Relaxed structures from a DFT study of an adlayer of atomic I on Si-terminated tetragonal WSi2(112)

They can include metastable forms and reference structures, such as a clean host or a free molecule. Learned potentials proposed many of the starting structures, and made any amorphous part.

A slab (I7Si60W24), relaxed in rev-vdW-DF2 with the first 48 atoms held:
91
Lattice="12.8777 0 0 -3.2607 9.6582 0 0 0 25" pbc="T T F"
Si 3.079 3.092 6
Si 9.518 3.092 6
Si -0.154 6.311 6
Si 6.285 6.311 6
Si 3.051 9.531 6
Si 9.49 9.531 6
Si 5.51 2.3 6.67
Si 11.949 2.3 6.67
Si 2.276 5.519 6.67
Si 8.715 5.519 6.67
Si -0.957 8.739 6.67
Si 5.482 8.739 6.67
W 1.479 1.485 7.322
W 7.918 1.485 7.322
W 4.685 4.705 7.322
W 11.124 4.705 7.322
W 1.451 7.924 7.322
W 7.89 7.924 7.322
Si 3.887 0.671 7.973
Si 10.326 0.671 7.973
Si 0.654 3.89 7.973
Si 7.093 3.89 7.973
Si 3.86 7.109 7.973
Si 10.299 7.109 7.973
Si 3.085 3.098 8.643
Si 9.524 3.098 8.643
Si -0.148 6.317 8.643
Si 6.29 6.317 8.643
Si 3.057 9.537 8.643
Si 9.496 9.537 8.643
W 5.493 2.283 9.294
W 11.932 2.283 9.294
W 2.26 5.503 9.294
W 8.699 5.503 9.294
W -0.973 8.722 9.294
W 5.465 8.722 9.294
Si 1.462 1.468 9.946
Si 7.901 1.468 9.946
Si 4.668 4.688 9.946
Si 11.107 4.688 9.946
Si 1.435 7.907 9.946
Si 7.874 7.907 9.946
Si 3.893 0.676 10.616
Si 10.332 0.676 10.616
Si 0.66 3.896 10.616
Si 7.099 3.896 10.616
Si 3.866 7.115 10.616
Si 10.304 7.115 10.616
W 3.084 3.099 11.275
W 9.525 3.102 11.262
W -0.144 6.305 11.295
W 6.279 6.308 11.27
W 3.05 9.531 11.25
W 9.493 9.538 11.263
Si 5.514 2.291 11.887
Si 11.943 2.309 11.882
Si 8.717 5.511 11.879
Si -0.949 8.749 11.884
Si 5.472 8.748 11.873
Si 2.256 5.508 12.003
Si 4.731 4.663 12.611
Si 1.449 1.473 12.715
Si 7.851 7.904 12.749
Si 7.894 1.443 12.779
Si 11.088 4.684 12.807
Si 1.483 7.939 12.762
W 10.341 0.687 13.134
W 10.271 7.147 13.13
W 3.91 0.728 13.151
W 0.645 3.834 13.187
W 7.13 3.899 13.153
W 3.931 7.139 13.164
Si -0.312 6.596 13.83
Si 9.488 3.033 13.872
Si 3.031 3.055 13.899
Si 6.297 6.247 13.883
Si 3.052 9.45 13.881
Si 9.443 9.479 13.866
Si 5.799 2.134 14.505
Si 12.005 2.204 14.496
Si 8.808 5.538 14.496
Si 5.724 8.66 14.49
Si -1.057 9.007 14.52
Si 3.476 5.302 14.754
I 0.555 5.217 15.758
I 6.095 1.643 16.952
I 11.949 2.04 17.002
I 8.892 5.393 16.984
I 5.914 8.6 16.967
I -1.002 8.846 17.012
I 4.168 5.005 17.132

A slab (I7Si60W24), relaxed in rev-vdW-DF2 with the first 48 atoms held:
91
Lattice="12.8777 0 0 -3.2607 9.6582 0 0 0 25" pbc="T T F"
Si 3.079 3.092 6
Si 9.518 3.092 6
Si -0.154 6.311 6
Si 6.285 6.311 6
Si 3.051 9.531 6
Si 9.49 9.531 6
Si 5.51 2.3 6.67
Si 11.949 2.3 6.67
Si 2.276 5.519 6.67
Si 8.715 5.519 6.67
Si -0.957 8.739 6.67
Si 5.482 8.739 6.67
W 1.479 1.485 7.322
W 7.918 1.485 7.322
W 4.685 4.705 7.322
W 11.124 4.705 7.322
W 1.451 7.924 7.322
W 7.89 7.924 7.322
Si 3.887 0.671 7.973
Si 10.326 0.671 7.973
Si 0.654 3.89 7.973
Si 7.093 3.89 7.973
Si 3.86 7.109 7.973
Si 10.299 7.109 7.973
Si 3.085 3.098 8.643
Si 9.524 3.098 8.643
Si -0.148 6.317 8.643
Si 6.29 6.317 8.643
Si 3.057 9.537 8.643
Si 9.496 9.537 8.643
W 5.493 2.283 9.294
W 11.932 2.283 9.294
W 2.26 5.503 9.294
W 8.699 5.503 9.294
W -0.973 8.722 9.294
W 5.465 8.722 9.294
Si 1.462 1.468 9.946
Si 7.901 1.468 9.946
Si 4.668 4.688 9.946
Si 11.107 4.688 9.946
Si 1.435 7.907 9.946
Si 7.874 7.907 9.946
Si 3.893 0.676 10.616
Si 10.332 0.676 10.616
Si 0.66 3.896 10.616
Si 7.099 3.896 10.616
Si 3.866 7.115 10.616
Si 10.304 7.115 10.616
W 3.082 3.09 11.274
W 9.519 3.101 11.251
W -0.163 6.318 11.285
W 6.285 6.317 11.256
W 3.057 9.53 11.262
W 9.495 9.531 11.279
Si 5.519 2.293 11.875
Si 11.93 2.305 11.883
Si 2.278 5.532 11.885
Si 8.719 5.522 11.884
Si 5.491 8.738 11.881
Si -0.965 8.713 11.995
Si 1.45 1.507 12.602
Si 4.68 4.684 12.728
Si 7.899 1.457 12.759
Si 11.084 4.675 12.806
Si 7.848 7.898 12.763
Si 1.453 7.954 12.798
W 0.682 3.88 13.139
W 7.108 3.905 13.134
W 3.894 7.132 13.143
W 3.925 0.737 13.165
W 10.363 0.698 13.157
W 10.246 7.101 13.184
Si 0.076 6.171 13.828
Si 3.05 3.075 13.878
Si 9.43 3.073 13.867
Si 6.193 6.29 13.867
Si 3.023 9.509 13.884
Si 9.451 9.483 13.902
Si 5.592 2.367 14.493
Si 11.819 2.527 14.492
Si 2.521 5.431 14.517
Si 8.5 5.719 14.491
Si 5.455 8.91 14.509
Si 2.089 0.268 14.766
I -1.288 7.029 15.783
I 11.274 2.89 16.929
I 5.671 2.398 16.976
I 2.384 5.491 17.009
I 8.244 5.807 16.989
I 5.364 8.877 16.998
I 1.833 1.042 17.124

A slab (I7Si60W24), relaxed in rev-vdW-DF2 with the first 48 atoms held:
91
Lattice="12.8777 0 0 -3.2607 9.6582 0 0 0 25" pbc="T T F"
Si 3.079 3.092 6
Si 9.518 3.092 6
Si -0.154 6.311 6
Si 6.285 6.311 6
Si 3.051 9.531 6
Si 9.49 9.531 6
Si 5.51 2.3 6.67
Si 11.949 2.3 6.67
Si 2.276 5.519 6.67
Si 8.715 5.519 6.67
Si -0.957 8.739 6.67
Si 5.482 8.739 6.67
W 1.479 1.485 7.322
W 7.918 1.485 7.322
W 4.685 4.705 7.322
W 11.124 4.705 7.322
W 1.451 7.924 7.322
W 7.89 7.924 7.322
Si 3.887 0.671 7.973
Si 10.326 0.671 7.973
Si 0.654 3.89 7.973
Si 7.093 3.89 7.973
Si 3.86 7.109 7.973
Si 10.299 7.109 7.973
Si 3.085 3.098 8.643
Si 9.524 3.098 8.643
Si -0.148 6.317 8.643
Si 6.29 6.317 8.643
Si 3.057 9.537 8.643
Si 9.496 9.537 8.643
W 5.493 2.283 9.294
W 11.932 2.283 9.294
W 2.26 5.503 9.294
W 8.699 5.503 9.294
W -0.973 8.722 9.294
W 5.465 8.722 9.294
Si 1.462 1.468 9.946
Si 7.901 1.468 9.946
Si 4.668 4.688 9.946
Si 11.107 4.688 9.946
Si 1.435 7.907 9.946
Si 7.874 7.907 9.946
Si 3.893 0.676 10.616
Si 10.332 0.676 10.616
Si 0.66 3.896 10.616
Si 7.099 3.896 10.616
Si 3.866 7.115 10.616
Si 10.304 7.115 10.616
W 3.054 9.521 11.248
W 3.092 3.104 11.309
W 9.514 3.097 11.26
W -0.144 6.324 11.303
W 6.282 6.31 11.255
W 9.483 9.535 11.251
Si 5.496 2.298 11.906
Si 11.938 2.293 11.894
Si 2.27 5.514 11.917
Si 8.702 5.52 11.888
Si -0.957 8.717 11.91
Si 5.481 8.742 11.881
Si 1.405 1.435 12.673
Si 4.705 4.706 12.671
Si 11.062 4.652 12.68
Si 1.448 7.94 12.665
Si 7.892 1.439 12.775
Si 7.863 7.891 12.766
W 3.896 7.135 13.143
W 3.91 0.696 13.159
W 10.339 0.69 13.155
W 0.684 3.927 13.174
W 7.125 3.905 13.154
W 10.306 7.133 13.155
Si 9.469 3.056 13.887
Si 6.241 6.242 13.868
Si 3.018 9.419 13.867
Si 9.392 9.524 13.883
Si 2.863 2.857 13.986
Si -0.399 6.122 13.976
Si 5.877 2.086 14.496
Si 11.871 2.522 14.538
Si 8.735 5.614 14.522
Si 5.657 8.676 14.502
Si -1.164 9.097 14.505
Si 2.384 5.626 14.559
I 3.689 4.222 16.383
I 0.974 6.882 16.405
I 6.137 1.612 16.966
I 11.663 2.569 17.022
I 8.679 5.528 17.007
I 5.701 8.448 16.987
I -1.611 9.384 16.977

A slab (I8Si60W24), relaxed in rev-vdW-DF2 with the first 48 atoms held:
92
Lattice="12.8777 0 0 -3.2607 9.6582 0 0 0 25" pbc="T T F"
Si 3.079 3.092 6
Si 9.518 3.092 6
Si -0.154 6.311 6
Si 6.285 6.311 6
Si 3.051 9.531 6
Si 9.49 9.531 6
Si 5.51 2.3 6.67
Si 11.949 2.3 6.67
Si 2.276 5.519 6.67
Si 8.715 5.519 6.67
Si -0.957 8.739 6.67
Si 5.482 8.739 6.67
W 1.479 1.485 7.322
W 7.918 1.485 7.322
W 4.685 4.705 7.322
W 11.124 4.705 7.322
W 1.451 7.924 7.322
W 7.89 7.924 7.322
Si 3.887 0.671 7.973
Si 10.326 0.671 7.973
Si 0.654 3.89 7.973
Si 7.093 3.89 7.973
Si 3.86 7.109 7.973
Si 10.299 7.109 7.973
Si 3.085 3.098 8.643
Si 9.524 3.098 8.643
Si -0.148 6.317 8.643
Si 6.29 6.317 8.643
Si 3.057 9.537 8.643
Si 9.496 9.537 8.643
W 5.493 2.283 9.294
W 11.932 2.283 9.294
W 2.26 5.503 9.294
W 8.699 5.503 9.294
W -0.973 8.722 9.294
W 5.465 8.722 9.294
Si 1.462 1.468 9.946
Si 7.901 1.468 9.946
Si 4.668 4.688 9.946
Si 11.107 4.688 9.946
Si 1.435 7.907 9.946
Si 7.874 7.907 9.946
Si 3.893 0.676 10.616
Si 10.332 0.676 10.616
Si 0.66 3.896 10.616
Si 7.099 3.896 10.616
Si 3.866 7.115 10.616
Si 10.304 7.115 10.616
W 3.093 3.094 11.253
W 9.506 3.103 11.26
W -0.171 6.308 11.27
W 6.293 6.296 11.28
W 3.066 9.541 11.264
W 9.492 9.515 11.259
Si 5.504 2.296 11.889
Si 11.917 2.295 11.91
Si 2.292 5.511 11.871
Si 8.644 5.558 11.893
Si -0.971 8.725 11.883
Si 5.498 8.743 11.893
Si 7.937 1.505 12.634
Si 11.252 4.636 12.624
Si 1.473 1.448 12.762
Si 4.668 4.661 12.756
Si 1.437 7.891 12.765
Si 7.898 7.916 12.809
W 3.906 0.671 13.117
W 0.725 3.901 13.142
W 3.861 7.13 13.117
W 10.347 0.707 13.188
W 10.361 7.171 13.248
W 7.099 3.823 13.294
Si 9.491 9.488 13.849
Si 3.087 3.019 13.864
Si -0.098 6.231 13.876
Si 6.176 6.501 13.857
Si 3.064 9.457 13.853
Si 9.388 4.814 14.037
Si -0.516 2.125 14.514
Si 5.595 2.067 14.511
Si 2.469 5.457 14.486
Si -0.591 8.627 14.489
Si 5.483 8.829 14.54
Si 9.237 2.538 14.572
I 6.449 4.998 15.862
I 9.821 6.443 15.996
I 0.009 1.831 16.945
I 5.269 1.86 16.999
I 2.424 5.37 16.981
I -0.353 8.51 16.984
I 5.432 8.468 17.022
I 9.106 2.637 17.086

A slab (I8Si60W24), relaxed in rev-vdW-DF2 with the first 48 atoms held:
92
Lattice="12.8777 0 0 -3.2607 9.6582 0 0 0 25" pbc="T T F"
Si 3.079 3.092 6
Si 9.518 3.092 6
Si -0.154 6.311 6
Si 6.285 6.311 6
Si 3.051 9.531 6
Si 9.49 9.531 6
Si 5.51 2.3 6.67
Si 11.949 2.3 6.67
Si 2.276 5.519 6.67
Si 8.715 5.519 6.67
Si -0.957 8.739 6.67
Si 5.482 8.739 6.67
W 1.479 1.485 7.322
W 7.918 1.485 7.322
W 4.685 4.705 7.322
W 11.124 4.705 7.322
W 1.451 7.924 7.322
W 7.89 7.924 7.322
Si 3.887 0.671 7.973
Si 10.326 0.671 7.973
Si 0.654 3.89 7.973
Si 7.093 3.89 7.973
Si 3.86 7.109 7.973
Si 10.299 7.109 7.973
Si 3.085 3.098 8.643
Si 9.524 3.098 8.643
Si -0.148 6.317 8.643
Si 6.29 6.317 8.643
Si 3.057 9.537 8.643
Si 9.496 9.537 8.643
W 5.493 2.283 9.294
W 11.932 2.283 9.294
W 2.26 5.503 9.294
W 8.699 5.503 9.294
W -0.973 8.722 9.294
W 5.465 8.722 9.294
Si 1.462 1.468 9.946
Si 7.901 1.468 9.946
Si 4.668 4.688 9.946
Si 11.107 4.688 9.946
Si 1.435 7.907 9.946
Si 7.874 7.907 9.946
Si 3.893 0.676 10.616
Si 10.332 0.676 10.616
Si 0.66 3.896 10.616
Si 7.099 3.896 10.616
Si 3.866 7.115 10.616
Si 10.304 7.115 10.616
W 9.507 3.1 11.248
W 6.28 6.316 11.249
W 3.102 3.099 11.304
W 3.06 9.534 11.26
W 9.496 9.529 11.277
W -0.156 6.32 11.364
Si 5.501 2.315 11.894
Si 11.91 2.311 11.87
Si 8.714 5.512 11.879
Si 5.502 8.759 11.864
Si 2.316 5.485 12.028
Si -0.966 8.684 12.032
Si 1.44 1.456 12.568
Si 4.696 4.729 12.685
Si 1.442 7.985 12.7
Si 7.9 1.452 12.768
Si 11.106 4.711 12.781
Si 7.84 7.897 12.75
W 10.367 0.709 13.144
W 0.642 3.811 13.088
W 7.109 3.903 13.133
W 3.953 7.22 13.147
W 3.924 0.75 13.182
W 10.181 7.114 13.167
Si 9.447 3.091 13.836
Si 6.201 6.261 13.85
Si 3.031 9.478 13.883
Si 9.451 9.487 13.913
Si 2.808 2.953 13.99
Si 0.531 6.035 14.058
Si 5.827 2.161 14.497
Si 11.847 2.509 14.49
Si 8.513 5.695 14.499
Si 5.654 8.796 14.487
Si 2.11 0.154 14.786
Si 2.616 6.562 15.121
I -1.316 6.958 15.63
I 3.459 4.503 16.43
I 11.404 2.856 16.94
I 6.169 2.073 16.981
I 8.329 5.621 16.995
I 5.845 8.782 16.962
I 1.96 7.956 17.097
I 1.907 0.857 17.181

A slab (I8Si60W24), relaxed in rev-vdW-DF2 with the first 48 atoms held:
92
Lattice="12.8777 0 0 -3.2607 9.6582 0 0 0 25" pbc="T T F"
Si 3.079 3.092 6
Si 9.518 3.092 6
Si -0.154 6.311 6
Si 6.285 6.311 6
Si 3.051 9.531 6
Si 9.49 9.531 6
Si 5.51 2.3 6.67
Si 11.949 2.3 6.67
Si 2.276 5.519 6.67
Si 8.715 5.519 6.67
Si -0.957 8.739 6.67
Si 5.482 8.739 6.67
W 1.479 1.485 7.322
W 7.918 1.485 7.322
W 4.685 4.705 7.322
W 11.124 4.705 7.322
W 1.451 7.924 7.322
W 7.89 7.924 7.322
Si 3.887 0.671 7.973
Si 10.326 0.671 7.973
Si 0.654 3.89 7.973
Si 7.093 3.89 7.973
Si 3.86 7.109 7.973
Si 10.299 7.109 7.973
Si 3.085 3.098 8.643
Si 9.524 3.098 8.643
Si -0.148 6.317 8.643
Si 6.29 6.317 8.643
Si 3.057 9.537 8.643
Si 9.496 9.537 8.643
W 5.493 2.283 9.294
W 11.932 2.283 9.294
W 2.26 5.503 9.294
W 8.699 5.503 9.294
W -0.973 8.722 9.294
W 5.465 8.722 9.294
Si 1.462 1.468 9.946
Si 7.901 1.468 9.946
Si 4.668 4.688 9.946
Si 11.107 4.688 9.946
Si 1.435 7.907 9.946
Si 7.874 7.907 9.946
Si 3.893 0.676 10.616
Si 10.332 0.676 10.616
Si 0.66 3.896 10.616
Si 7.099 3.896 10.616
Si 3.866 7.115 10.616
Si 10.304 7.115 10.616
W 3.072 3.102 11.282
W 9.506 3.101 11.26
W -0.157 6.289 11.292
W 6.292 6.287 11.272
W 3.061 9.537 11.259
W 9.492 9.529 11.283
Si 5.507 2.292 11.888
Si 11.9 2.314 11.863
Si 2.279 5.514 11.877
Si 8.647 5.556 11.884
Si -0.967 8.726 11.886
Si 5.495 8.729 11.876
Si 7.924 1.491 12.628
Si 11.261 4.644 12.655
Si 4.692 4.665 12.721
Si 1.491 1.458 12.757
Si 1.46 7.899 12.757
Si 7.882 7.893 12.822
W 3.912 0.673 13.119
W 3.885 7.13 13.106
W 10.318 0.697 13.166
W 10.357 7.161 13.229
W 7.101 3.82 13.304
W 0.725 3.914 13.271
Si 3.148 3.025 13.895
Si -0.087 6.297 13.889
Si 6.202 6.448 13.867
Si 3.079 9.436 13.854
Si 9.511 9.427 13.874
Si 9.374 4.813 14.038
Si 12.179 1.991 14.284
Si 5.657 2.012 14.514
Si 2.646 5.424 14.479
Si -0.62 8.664 14.493
Si 5.551 8.765 14.521
Si 9.222 2.532 14.552
I 6.427 4.937 15.897
I 9.85 6.394 16.001
I 0.194 3.262 16.223
I 5.435 1.709 17.008
I 2.533 5.797 16.978
I 5.63 8.473 17.012
I -0.8 8.921 16.997
I 9.267 2.611 17.09

A slab (I8Si60W24), relaxed in rev-vdW-DF2 with the first 48 atoms held:
92
Lattice="12.8777 0 0 -3.2607 9.6582 0 0 0 25" pbc="T T F"
Si 3.079 3.092 6
Si 9.518 3.092 6
Si -0.154 6.311 6
Si 6.285 6.311 6
Si 3.051 9.531 6
Si 9.49 9.531 6
Si 5.51 2.3 6.67
Si 11.949 2.3 6.67
Si 2.276 5.519 6.67
Si 8.715 5.519 6.67
Si -0.957 8.739 6.67
Si 5.482 8.739 6.67
W 1.479 1.485 7.322
W 7.918 1.485 7.322
W 4.685 4.705 7.322
W 11.124 4.705 7.322
W 1.451 7.924 7.322
W 7.89 7.924 7.322
Si 3.887 0.671 7.973
Si 10.326 0.671 7.973
Si 0.654 3.89 7.973
Si 7.093 3.89 7.973
Si 3.86 7.109 7.973
Si 10.299 7.109 7.973
Si 3.085 3.098 8.643
Si 9.524 3.098 8.643
Si -0.148 6.317 8.643
Si 6.29 6.317 8.643
Si 3.057 9.537 8.643
Si 9.496 9.537 8.643
W 5.493 2.283 9.294
W 11.932 2.283 9.294
W 2.26 5.503 9.294
W 8.699 5.503 9.294
W -0.973 8.722 9.294
W 5.465 8.722 9.294
Si 1.462 1.468 9.946
Si 7.901 1.468 9.946
Si 4.668 4.688 9.946
Si 11.107 4.688 9.946
Si 1.435 7.907 9.946
Si 7.874 7.907 9.946
Si 3.893 0.676 10.616
Si 10.332 0.676 10.616
Si 0.66 3.896 10.616
Si 7.099 3.896 10.616
Si 3.866 7.115 10.616
Si 10.304 7.115 10.616
W 6.29 6.309 11.247
W 3.073 3.094 11.29
W 9.521 3.089 11.286
W -0.177 6.324 11.296
W 3.059 9.521 11.261
W 9.479 9.523 11.295
Si 5.524 2.291 11.876
Si 11.95 2.284 11.887
Si 8.669 5.536 11.851
Si -0.957 8.731 11.886
Si 5.444 8.767 11.87
Si 2.267 5.483 11.998
Si 1.43 7.942 12.595
Si 7.893 1.432 12.749
Si 4.691 4.746 12.667
Si 11.099 4.681 12.74
Si 7.987 7.867 12.675
Si 1.481 1.49 12.784
W 3.939 0.659 13.124
W 0.609 3.883 13.17
W 7.107 3.906 13.172
W 3.881 7.141 13.157
W 10.358 0.722 13.266
W 10.371 7.129 13.301
Si 3.422 2.955 13.831
Si 9.457 3.033 13.854
Si -0.139 6.253 13.904
Si 3.021 9.443 13.879
Si 9.472 9.58 13.869
Si 6.063 8.06 14.096
Si 8.845 5.321 14.29
Si 5.86 2.081 14.529
Si 11.808 2.606 14.506
Si 5.913 5.771 14.517
Si -1.087 9.179 14.516
Si 2.075 6.716 14.789
I 2.025 3.892 15.731
I 9.582 0.018 16.043
I 9.599 6.669 16.252
I 1.822 0.029 16.993
I 5.816 1.84 17.024
I 11.523 2.959 17.013
I 5.573 5.718 17.017
I 1.797 7.462 17.157

A slab (I9Si60W24), relaxed in rev-vdW-DF2 with the first 48 atoms held:
93
Lattice="12.8777 0 0 -3.2607 9.6582 0 0 0 25" pbc="T T F"
Si 3.079 3.092 6
Si 9.518 3.092 6
Si -0.154 6.311 6
Si 6.285 6.311 6
Si 3.051 9.531 6
Si 9.49 9.531 6
Si 5.51 2.3 6.67
Si 11.949 2.3 6.67
Si 2.276 5.519 6.67
Si 8.715 5.519 6.67
Si -0.957 8.739 6.67
Si 5.482 8.739 6.67
W 1.479 1.485 7.322
W 7.918 1.485 7.322
W 4.685 4.705 7.322
W 11.124 4.705 7.322
W 1.451 7.924 7.322
W 7.89 7.924 7.322
Si 3.887 0.671 7.973
Si 10.326 0.671 7.973
Si 0.654 3.89 7.973
Si 7.093 3.89 7.973
Si 3.86 7.109 7.973
Si 10.299 7.109 7.973
Si 3.085 3.098 8.643
Si 9.524 3.098 8.643
Si -0.148 6.317 8.643
Si 6.29 6.317 8.643
Si 3.057 9.537 8.643
Si 9.496 9.537 8.643
W 5.493 2.283 9.294
W 11.932 2.283 9.294
W 2.26 5.503 9.294
W 8.699 5.503 9.294
W -0.973 8.722 9.294
W 5.465 8.722 9.294
Si 1.462 1.468 9.946
Si 7.901 1.468 9.946
Si 4.668 4.688 9.946
Si 11.107 4.688 9.946
Si 1.435 7.907 9.946
Si 7.874 7.907 9.946
Si 3.893 0.676 10.616
Si 10.332 0.676 10.616
Si 0.66 3.896 10.616
Si 7.099 3.896 10.616
Si 3.866 7.115 10.616
Si 10.304 7.115 10.616
W 3.066 3.102 11.251
W 9.511 3.094 11.278
W -0.136 6.294 11.304
W 6.279 6.293 11.275
W 3.043 9.517 11.255
W 9.498 9.54 11.261
Si 5.423 2.304 11.885
Si 11.961 2.294 11.884
Si 8.72 5.5 11.879
Si 2.217 5.557 11.905
Si -0.957 8.737 11.888
Si 5.423 8.728 11.921
Si 1.492 1.501 12.628
Si 4.845 4.636 12.605
Si 7.99 1.419 12.668
Si 1.503 7.941 12.722
Si 7.887 7.91 12.723
Si 11.134 4.673 12.766
W 10.37 0.677 13.122
W 10.287 7.133 13.102
W 3.871 0.671 13.182
W 0.681 3.818 13.281
W 7.189 3.935 13.257
W 3.923 7.16 13.286
Si 9.476 9.468 13.85
Si 9.576 3.024 13.876
Si 6.366 6.283 13.851
Si -0.276 6.609 13.852
Si 3.009 4.734 14.005
Si 6.056 1.686 14.099
Si 11.996 2.155 14.514
Si 9.051 5.442 14.499
Si 5.926 8.608 14.51
Si -1.094 8.903 14.547
Si 2.718 9.085 14.526
Si 2.787 2.48 14.574
I 0.237 5.145 15.832
I 6.525 3.223 16.025
I 3.857 6.082 16.02
I 11.672 2.054 17.003
I 9.087 5.445 17.012
I -1.515 8.542 16.992
I 6.248 8.538 16.999
I 2.255 9.175 17.018
I 2.713 2.584 17.11

A slab (I9Si60W24), relaxed in rev-vdW-DF2 with the first 48 atoms held:
93
Lattice="12.8777 0 0 -3.2607 9.6582 0 0 0 25" pbc="T T F"
Si 3.079 3.092 6
Si 9.518 3.092 6
Si -0.154 6.311 6
Si 6.285 6.311 6
Si 3.051 9.531 6
Si 9.49 9.531 6
Si 5.51 2.3 6.67
Si 11.949 2.3 6.67
Si 2.276 5.519 6.67
Si 8.715 5.519 6.67
Si -0.957 8.739 6.67
Si 5.482 8.739 6.67
W 1.479 1.485 7.322
W 7.918 1.485 7.322
W 4.685 4.705 7.322
W 11.124 4.705 7.322
W 1.451 7.924 7.322
W 7.89 7.924 7.322
Si 3.887 0.671 7.973
Si 10.326 0.671 7.973
Si 0.654 3.89 7.973
Si 7.093 3.89 7.973
Si 3.86 7.109 7.973
Si 10.299 7.109 7.973
Si 3.085 3.098 8.643
Si 9.524 3.098 8.643
Si -0.148 6.317 8.643
Si 6.29 6.317 8.643
Si 3.057 9.537 8.643
Si 9.496 9.537 8.643
W 5.493 2.283 9.294
W 11.932 2.283 9.294
W 2.26 5.503 9.294
W 8.699 5.503 9.294
W -0.973 8.722 9.294
W 5.465 8.722 9.294
Si 1.462 1.468 9.946
Si 7.901 1.468 9.946
Si 4.668 4.688 9.946
Si 11.107 4.688 9.946
Si 1.435 7.907 9.946
Si 7.874 7.907 9.946
Si 3.893 0.676 10.616
Si 10.332 0.676 10.616
Si 0.66 3.896 10.616
Si 7.099 3.896 10.616
Si 3.866 7.115 10.616
Si 10.304 7.115 10.616
W 3.08 3.113 11.284
W 9.496 3.102 11.268
W -0.167 6.316 11.289
W 6.298 6.29 11.27
W 3.052 9.538 11.28
W 9.489 9.519 11.274
Si 5.502 2.306 11.883
Si 11.943 2.336 11.876
Si 8.753 5.455 11.896
Si -0.987 8.718 11.888
Si 5.484 8.704 11.894
Si 2.267 5.507 11.992
Si 1.423 7.948 12.581
Si 7.833 8.027 12.607
Si 7.896 1.479 12.7
Si 4.698 4.756 12.676
Si 1.436 1.459 12.766
Si 11.084 4.699 12.847
W 3.89 0.656 13.114
W 10.334 0.712 13.117
W 0.628 3.878 13.169
W 3.889 7.183 13.194
W 7.048 3.889 13.298
W 10.374 7.166 13.283
Si 3.233 2.955 13.782
Si 9.597 3.021 13.848
Si -0.144 6.261 13.873
Si 2.997 9.526 13.868
Si 9.405 9.572 13.873
Si 7.96 6.2 14.057
Si 5.528 2.138 14.528
Si 11.902 2.374 14.501
Si 5.416 9.021 14.489
Si -1.087 9.103 14.501
Si 5.665 5.985 14.577
Si 2.049 6.745 14.779
I 1.987 3.91 15.751
I 8.176 3.33 15.921
I 9.609 6.648 16.032
I 5.159 1.758 16.994
I 11.675 2.57 17.02
I 5.415 5.547 17.04
I 5.5 9.274 16.969
I -1.508 9.615 16.952
I 1.697 7.405 17.163

A slab (I9Si60W24), relaxed in rev-vdW-DF2 with the first 48 atoms held:
93
Lattice="12.8777 0 0 -3.2607 9.6582 0 0 0 25" pbc="T T F"
Si 3.079 3.092 6
Si 9.518 3.092 6
Si -0.154 6.311 6
Si 6.285 6.311 6
Si 3.051 9.531 6
Si 9.49 9.531 6
Si 5.51 2.3 6.67
Si 11.949 2.3 6.67
Si 2.276 5.519 6.67
Si 8.715 5.519 6.67
Si -0.957 8.739 6.67
Si 5.482 8.739 6.67
W 1.479 1.485 7.322
W 7.918 1.485 7.322
W 4.685 4.705 7.322
W 11.124 4.705 7.322
W 1.451 7.924 7.322
W 7.89 7.924 7.322
Si 3.887 0.671 7.973
Si 10.326 0.671 7.973
Si 0.654 3.89 7.973
Si 7.093 3.89 7.973
Si 3.86 7.109 7.973
Si 10.299 7.109 7.973
Si 3.085 3.098 8.643
Si 9.524 3.098 8.643
Si -0.148 6.317 8.643
Si 6.29 6.317 8.643
Si 3.057 9.537 8.643
Si 9.496 9.537 8.643
W 5.493 2.283 9.294
W 11.932 2.283 9.294
W 2.26 5.503 9.294
W 8.699 5.503 9.294
W -0.973 8.722 9.294
W 5.465 8.722 9.294
Si 1.462 1.468 9.946
Si 7.901 1.468 9.946
Si 4.668 4.688 9.946
Si 11.107 4.688 9.946
Si 1.435 7.907 9.946
Si 7.874 7.907 9.946
Si 3.893 0.676 10.616
Si 10.332 0.676 10.616
Si 0.66 3.896 10.616
Si 7.099 3.896 10.616
Si 3.866 7.115 10.616
Si 10.304 7.115 10.616
W 9.47 9.501 11.243
W 3.084 3.112 11.26
W 9.517 3.111 11.274
W -0.151 6.307 11.255
W 6.295 6.29 11.299
W 3.058 9.544 11.265
Si 12.032 2.203 11.889
Si 5.502 2.293 11.884
Si 2.27 5.507 11.878
Si 8.639 5.58 11.918
Si 5.493 8.732 11.887
Si -1.022 8.77 11.9
Si 7.918 1.489 12.52
Si 11.241 4.734 12.493
Si 4.692 4.679 12.743
Si 1.437 7.908 12.756
Si 7.968 7.973 12.858
W 3.898 0.681 13.124
Si 1.336 1.336 13.066
W 3.857 7.134 13.107
W 10.294 0.713 13.191
W 7.139 3.788 13.319
W 0.707 3.926 13.254
W 10.371 7.133 13.263
Si 3.09 3.021 13.818
Si -0.062 6.295 13.849
Si 6.19 6.621 13.854
Si 3.022 9.467 13.858
Si 9.452 4.659 14.027
Si 11.287 2.833 14.131
Si 9.341 9.517 14.271
Si 5.515 2.131 14.526
Si 2.617 5.431 14.492
Si -0.586 8.613 14.495
Si 5.359 8.886 14.563
Si 8.869 2.301 14.677
I 6.561 5.101 15.828
I 0.02 3.337 16.029
I 10.068 6.176 15.989
I 8.95 9.45 16.855
I 5.178 1.984 17.009
I 2.699 5.363 17.01
I -0.103 8.37 16.953
I 5.098 8.46 17.021
I 9.062 2.534 17.176
